Relaxed structures: amorphous As19Te81

A learned potential made each cell by melting and quenching, and set its density. DFT then relaxed only the atoms.

A cell of the glass (As16Te66), relaxed in r2SCAN-D3:
82
Lattice="14.1142 0 0 0 14.1142 0 0 0 14.1142" pbc="T T T"
As 12.512 2.027 0.228
As 2.827 6.073 0.389
Te 10.184 5.007 0.682
As 12.364 6.561 0.925
Te 4.702 11.939 0.855
Te 8.729 2.011 0.989
Te 9.909 9.431 1.347
Te 0.414 0.923 1.421
Te 7.488 8.038 1.526
Te 5.04 5.547 1.71
Te 13.758 4.765 2.246
Te 12.674 11.535 2.179
Te 8.542 12.451 2.317
Te 11.137 2.766 2.406
As 7.349 0.721 2.786
Te 3.21 13.367 2.761
Te 2.489 7.277 2.992
Te 4.206 9.465 3
Te 8.198 5.889 3.088
Te 2.958 3.298 3.404
Te 11.024 13.224 3.489
Te 13.328 8.512 3.795
As 2.481 11.174 4.022
Te 10.655 8.998 4.29
Te 6.609 11.99 4.505
As 13.618 5.945 4.621
Te 8.529 2.022 4.765
Te 0.409 13.817 4.849
Te 0.794 2.487 4.976
As 4.813 3.686 5.212
Te 11.138 5.493 5.323
Te 6.746 7.002 5.272
Te 3.929 11.882 6.174
Te 8.159 10.824 6.486
Te 4.416 1.509 6.58
As 3.792 5.47 6.623
Te 11.817 1.77 6.682
Te 1.238 8.564 6.767
Te 4.64 9.297 6.815
Te 7.159 1.15 7.012
As 7.676 5.277 7.027
Te 11.071 9.155 7.242
Te 12.352 11.594 7.15
Te 1.392 13.648 7.478
Te 9.788 12.74 7.611
Te 11.874 4.358 7.709
Te 1.87 4.068 7.857
Te 5.54 4.966 8.505
Te 13.331 7.547 8.484
Te 9.074 6.872 8.602
Te 13.211 0.67 8.778
Te 3.029 8.186 8.875
Te 5.637 12.357 9.254
Te 8.832 2.937 9.379
Te 7.22 8.763 9.513
Te 1.258 5.849 9.883
Te 0.763 11.048 10.034
Te 2.99 0.33 10.364
As 7.765 13.564 10.456
Te 6.687 1.82 10.738
As 12.604 12.426 10.837
Te 10.62 10.527 10.991
Te 4.549 10.994 11.338
Te 10.711 0.433 11.362
As 11.719 7.05 11.351
Te 0.966 1.916 11.493
Te 10.536 3.501 11.522
As 0.33 8.903 11.597
As 2.336 12.326 11.821
Te 8.144 9.077 12.083
Te 3.95 4.453 12.165
Te 9.368 6.123 12.163
As 12.15 9.132 12.627
Te 13.467 5.707 12.805
Te 7.699 12.66 12.922
Te 3.698 8.14 13.179
Te 13.428 12.599 13.316
Te 6.229 4.115 13.65
Te 5.72 0.242 13.843
Te 2.279 2.497 13.826
Te 1.547 9.735 13.786
As 11.221 14.05 13.865

A cell of the glass (As14Te63), relaxed in r2SCAN-D3:
77
Lattice="13.8406 0 0 0 13.8406 0 0 0 13.8406" pbc="T T T"
Te 1.369 5.823 0.284
Te 7.69 6.115 0.403
Te 0.804 8.58 0.482
Te 6.971 2.255 0.672
Te 11.221 7.615 0.651
Te 4.9 6.045 0.775
Te 10.318 13.62 0.983
As 12.199 11.734 1.393
As 7.767 8.46 1.611
Te 3.013 2.631 1.874
As 1.324 0.682 2.416
Te 12.896 2.052 2.417
Te 11.093 5.429 2.436
Te 6.822 0.17 2.483
Te 4.319 12.637 2.589
Te 8.694 11.44 2.888
Te 11.145 9.838 3.008
Te 13.787 5.303 3.193
Te 1.665 10.963 3.225
Te 7.002 4.325 3.328
Te 5.794 8.418 3.312
As 2.295 8.417 3.926
As 9.134 3.011 4.227
Te 2.903 4.12 4.216
Te 13.717 7.674 4.694
As 4.031 0.17 4.842
As 1.591 0.761 4.877
Te 7.221 10.291 4.852
Te 10.124 6.846 5.046
Te 12.147 13.075 4.976
Te 5.333 3.167 5.305
As 0.857 12.294 5.423
Te 7.929 1.058 5.622
Te 11.149 10.775 6.101
As 9.729 4.463 6.161
Te 3.221 8.458 6.409
Te 3.958 11.932 6.361
Te 12.084 3.311 6.587
Te 7.067 5.028 7.33
Te 2.541 5.393 7.332
Te 0.713 9.534 7.374
Te 9.525 8.104 7.646
Te 6.685 9.128 8.248
As 11.728 0.189 8.268
Te 8.203 1.471 8.393
Te 1.919 2.798 8.483
Te 13.282 7.455 8.59
Te 0.567 13.617 8.606
Te 4.64 1.941 8.68
Te 7.787 12.577 8.76
Te 10.779 11.693 8.864
Te 4.752 5.421 8.973
As 8.757 6.043 9.147
Te 4.426 12.958 9.078
Te 12.517 3.565 9.336
Te 4.075 9.497 9.65
Te 0.647 11.42 10.248
As 7.062 7.44 10.253
Te 11.154 1.397 10.608
Te 13.786 8.212 11.256
Te 2.251 6.451 11.394
Te 7.051 4.138 11.54
Te 8.827 8.846 11.608
As 4.402 8.191 11.98
Te 7.054 0.612 12.174
Te 11.526 5.714 12.237
Te 0.571 3.176 12.297
Te 4.497 4.242 12.429
Te 9.432 12.64 12.371
Te 2.495 0.937 12.463
Te 4.867 12.701 12.496
Te 0.634 12.773 12.791
Te 11.691 10.584 12.937
Te 10.445 3.403 13.214
Te 6.886 9.87 13.305
As 12.576 1.775 13.564
Te 3.328 9.812 13.753

A cell of the glass (As16Te66), relaxed in r2SCAN-D3:
82
Lattice="14.1142 0 0 0 14.1142 0 0 0 14.1142" pbc="T T T"
Te 4.164 12.993 0.209
As 9.226 1.768 0.262
Te 6.422 5.989 0.375
As 5.804 3.053 0.736
Te 12.985 5.07 0.683
Te 2.223 5.208 0.654
Te 6.072 11.098 0.716
Te 13.182 13.942 1.137
As 12.587 7.558 1.545
Te 8.935 13.675 1.671
Te 4.844 0.701 2.242
Te 0.985 8.099 2.287
Te 4.465 5.68 2.358
Te 12.136 2.159 2.514
Te 7.882 3.33 2.511
Te 12.157 10.764 2.753
Te 2.371 1.853 2.863
Te 4.984 9.49 3.011
As 8.751 10.02 3.144
As 9.328 7.541 3.641
Te 1.895 11.728 3.686
Te 10.909 4.674 4.128
As 0.097 9.849 4.104
Te 10.742 0.467 4.263
Te 1.179 4.704 4.311
Te 5.845 3.185 4.423
As 0.252 13.593 4.546
As 6.885 10.042 4.759
As 10.457 10.769 4.773
Te 6.971 12.679 4.811
Te 7.184 6.703 4.883
As 2.259 0.826 5.297
Te 13.087 6.224 5.269
Te 3.258 8.719 5.341
Te 10.568 8.318 5.871
Te 3.938 6.247 6.381
Te 7.035 1.629 6.51
Te 1.406 2.979 6.523
Te 4.832 12.994 6.605
Te 11.828 1.471 6.658
Te 10.023 3.67 6.682
Te 13.445 12.617 6.827
Te 0.599 8.354 7.159
Te 8.026 6.151 7.685
Te 4.934 10.461 7.812
Te 1.811 11.9 7.879
Te 9.878 13.131 7.896
Te 5.391 3.203 8.079
Te 5.537 7.177 8.613
Te 8.607 10.734 8.609
Te 12.424 8.917 8.786
Te 12.794 4.592 9.018
Te 2.006 6.691 9.064
Te 7.98 0.502 9.413
Te 1.365 1.424 9.552
Te 9.734 2.649 9.727
As 12.842 1.157 9.896
Te 4.715 1.433 9.985
Te 6.014 11.201 10.335
As 12.227 6.754 10.401
Te 12.583 12.731 10.538
As 0.634 3.781 10.695
Te 8.289 5.173 10.772
Te 10.074 9.818 10.77
Te 1.167 11.853 10.848
Te 4.318 5.148 10.949
Te 3.522 9.862 11.145
Te 0.513 7.208 11.387
Te 7.195 7.797 11.359
As 12.98 2.524 12
Te 10.472 0.327 12.454
As 4.945 7.156 12.581
Te 10.65 5.097 12.938
Te 8.317 10.997 12.892
Te 7.02 1.734 12.959
Te 3.298 3.416 12.955
Te 12.249 8.949 13.434
Te 0.626 1.262 13.511
Te 0.555 11.249 13.713
Te 9.81 7.576 13.827
Te 2.559 9.365 13.78
As 10.366 12.33 14.015

A cell of the glass (As16Te67), relaxed in r2SCAN-D3:
83
Lattice="14.1748 0 0 0 14.1748 0 0 0 14.1748" pbc="T T T"
Te 1.647 4.439 0.017
Te 11.735 5.029 0.24
Te 1.112 1.25 0.389
Te 4.855 9.875 0.459
As 6.846 7.096 0.837
Te 12.511 0.972 1.003
Te 9.424 0.037 1.261
Te 4.208 4.393 1.313
Te 5.247 0.024 1.536
Te 7.559 4.584 1.562
Te 1.673 13.082 1.827
Te 9.978 7.472 1.996
Te 0.124 7.362 2.084
As 0.673 9.874 2.432
As 11.432 3.048 2.46
Te 10.421 11.389 2.478
Te 7.466 1.42 2.65
As 3.618 7.174 2.896
Te 3.356 9.951 2.897
As 7.875 11.249 3.088
Te 13.68 3.905 3.492
Te 13.641 13.508 3.501
Te 3.049 2.246 3.7
Te 9.8 5.354 3.889
As 10.812 9.122 3.916
Te 10.917 1.159 4.518
As 5.615 7.056 4.466
As 8.436 9.265 4.577
Te 5.31 3.262 4.826
Te 2.162 6.108 4.8
Te 0.358 9.476 5.006
Te 12.283 5.673 5.233
Te 7.856 12.826 5.221
Te 1.023 12.151 5.492
Te 4.888 13.443 5.69
Te 2.325 0.825 6.004
As 4.408 5.504 6.013
Te 5.072 9.141 6.019
Te 11.264 11.424 6.042
Te 8.901 3.041 6.215
As 8.792 10.682 6.612
As 11.346 2.325 6.833
As 7.836 6.766 6.782
Te 0.665 4.038 7.28
Te 10.207 7.808 7.292
Te 6.02 0.918 7.564
Te 12.713 9.982 7.907
As 6.513 8.396 8.133
Te 10.496 0.165 8.2
Te 7.801 4.598 8.316
Te 2.827 2.677 8.512
As 13.008 13.766 8.737
Te 1.442 8.393 8.788
Te 2.059 12.691 8.99
Te 0.157 5.915 9.222
Te 4.427 11.3 9.249
Te 5.097 6.565 9.399
Te 6.456 13.154 9.554
As 12.747 11.625 9.981
Te 8.291 1.761 10.105
Te 10.093 7.17 10.067
Te 10.125 11.446 10.144
Te 10.836 3.136 10.8
Te 3.328 8.232 10.77
Te 2.639 4.205 10.862
Te 13.055 1.089 10.991
Te 12.315 7.909 11.503
Te 1.706 14.062 11.46
Te 4.276 2.07 11.668
Te 6.679 3.574 11.727
Te 7.005 9.97 11.977
Te 9.872 13.165 12.33
Te 13.261 3.906 12.364
Te 8.253 7.623 12.816
Te 1.04 10.249 12.947
Te 3.363 11.867 13.215
Te 6.216 13.725 13.186
Te 12.839 11.941 13.264
Te 9.299 3.895 13.374
Te 5.068 5.956 13.393
Te 11.465 9.575 13.585
As 7.992 11.792 13.672
Te 1.429 7.24 13.783

A cell of the glass (As14Te63), relaxed in r2SCAN-D3:
77
Lattice="13.8406 0 0 0 13.8406 0 0 0 13.8406" pbc="T T T"
Te 10.161 4.391 0.307
Te 2.361 3.85 0.433
Te 10.376 12.264 0.843
As 13.795 7.922 0.899
As 0.713 12.623 0.889
As 4.776 3.058 0.99
Te 6.336 11.073 1.003
Te 11.174 8.097 1.46
Te 3.875 7.352 1.704
Te 11.755 0.712 1.952
Te 7.41 0.738 2.131
Te 7.888 8.162 2.111
As 2.636 13.561 2.171
Te 2.079 2.223 2.827
Te 3.032 9.719 3.011
Te 10.497 4.647 3.071
Te 13.058 3.259 3.177
Te 7.399 5.502 3.414
Te 11.726 11.236 3.669
Te 7.35 12.22 3.714
Te 4.466 5.702 3.847
Te 0.661 5.805 3.964
Te 1.547 12.408 4.305
As 11.593 8.718 4.375
Te 1.064 8.706 4.798
As 4.91 12.376 4.8
Te 7.573 2.837 4.917
Te 8.903 9.042 4.861
Te 4.817 2.28 5.232
Te 11.145 0.997 5.475
As 12.497 5.632 5.651
Te 5.06 9.978 5.91
Te 1.711 1.16 5.978
Te 8.386 6.606 6.03
As 12.187 12.437 5.981
Te 5.9 0.127 6.713
Te 12.551 8.04 6.848
Te 5.218 6.449 7.199
Te 10.187 11.38 7.346
Te 1.266 10.993 7.373
As 9.6 0.723 7.646
Te 2.047 3.575 7.611
Te 13.197 4.146 7.779
Te 8.725 3.294 7.901
Te 2.593 6.792 8.142
Te 6.56 10.587 8.252
Te 1.907 13.532 8.36
Te 8.8 7.938 8.877
As 5.197 12.71 9.029
Te 11.103 6.135 9.222
Te 11.67 0.78 9.313
Te 5.871 2.624 9.333
Te 6.706 6.204 9.577
Te 2.821 9.129 9.639
Te 13.468 10.528 9.679
As 11.249 11.994 9.667
Te 7.191 0.2 10.201
Te 9.819 4.088 10.505
Te 3.514 1.978 10.832
Te 0.52 5.507 10.965
Te 8.393 11.332 11.019
Te 3.295 5.169 11.599
Te 3.412 11.797 11.559
Te 6.064 9.972 12.091
Te 3.447 7.973 12.237
Te 0.466 0.094 12.493
Te 10.258 0.166 12.496
Te 13.804 9.699 12.802
Te 7.959 7.689 12.942
Te 10.229 9.366 12.931
Te 4.375 0.805 13.349
As 12.319 1.605 13.339
Te 8.214 2.597 13.318
Te 6.127 4.676 13.313
Te 13.204 5.692 13.421
As 6.856 13.369 13.71
As 2.181 10.82 13.75

A cell of the glass (As16Te66), relaxed in r2SCAN-D3:
82
Lattice="14.1142 0 0 0 14.1142 0 0 0 14.1142" pbc="T T T"
Te 4.398 7.915 0.297
Te 8.056 7.932 0.672
Te 11.638 1.833 0.779
As 10.652 8.447 0.819
Te 13.234 12.025 0.796
Te 6.301 4.198 0.919
Te 5.828 11.484 1.167
Te 9.03 1.109 1.932
As 1.954 10.217 2.15
Te 4.757 2.451 2.33
Te 10.502 10.659 2.274
Te 0.355 3.899 2.458
Te 10.236 4.207 2.565
Te 0.574 8.044 2.662
Te 5.362 8.824 2.917
Te 13.183 1.327 3.042
Te 7.597 5.454 3.078
Te 2.173 13.69 3.053
As 0.358 11.802 3.158
Te 3.525 6.281 3.446
Te 6.662 1.095 3.873
As 4.33 12.445 3.954
As 9.191 9.24 4.126
As 3.38 10.154 4.159
Te 10.71 13.966 4.167
Te 11.118 6.17 4.29
Te 7.225 10.884 4.671
Te 1.634 4.609 4.781
Te 5.512 5.177 5.116
Te 0.647 7.871 5.546
Te 11.102 9.918 5.726
Te 4.193 1.537 5.883
Te 13.515 1.915 6.123
As 8.249 3.17 6.197
Te 8.217 13.126 6.19
Te 0.74 10.563 6.328
Te 12.696 13.402 6.258
As 4.102 8.292 6.44
As 3.87 13.116 6.351
Te 10.549 4.584 6.55
Te 7.992 7.277 6.846
As 6.285 9.199 7.362
Te 1.908 1.83 7.542
Te 9.478 1.378 7.639
Te 13.334 5.542 7.733
Te 3.706 5.935 7.708
Te 5.963 12.66 7.83
Te 2.994 10.109 7.993
Te 9.837 8.968 8.087
Te 6.772 3.97 8.25
Te 1.31 7.108 8.732
Te 1.04 12.894 9.343
Te 13.1 9.389 9.483
Te 13.075 1.997 9.625
Te 7.486 1.674 9.752
Te 10.757 12.817 9.798
Te 3.456 3.066 9.86
Te 10.117 4.889 9.895
Te 5.425 8.657 9.853
As 12.692 4.61 10.087
Te 8.223 12.457 10.774
Te 3.422 13.278 10.771
Te 7.917 8.115 10.936
As 13.902 11.328 11.121
Te 11.089 1.036 11.345
As 12.033 7.855 11.372
Te 1.272 3.208 11.649
Te 6.493 5.244 11.673
Te 5.44 2.57 11.84
Te 3.866 6.329 11.784
Te 1.776 10.002 12.149
Te 10.971 9.843 12.726
Te 10.196 4.982 12.849
Te 14.095 7.259 12.887
As 7.714 9.807 12.969
As 5.25 10.081 13.135
As 2.732 12.33 13.1
Te 12.889 4.697 13.408
Te 0.587 13.798 13.388
Te 8.921 13.543 13.46
Te 2.703 4.603 13.713
Te 6.178 13.745 13.671
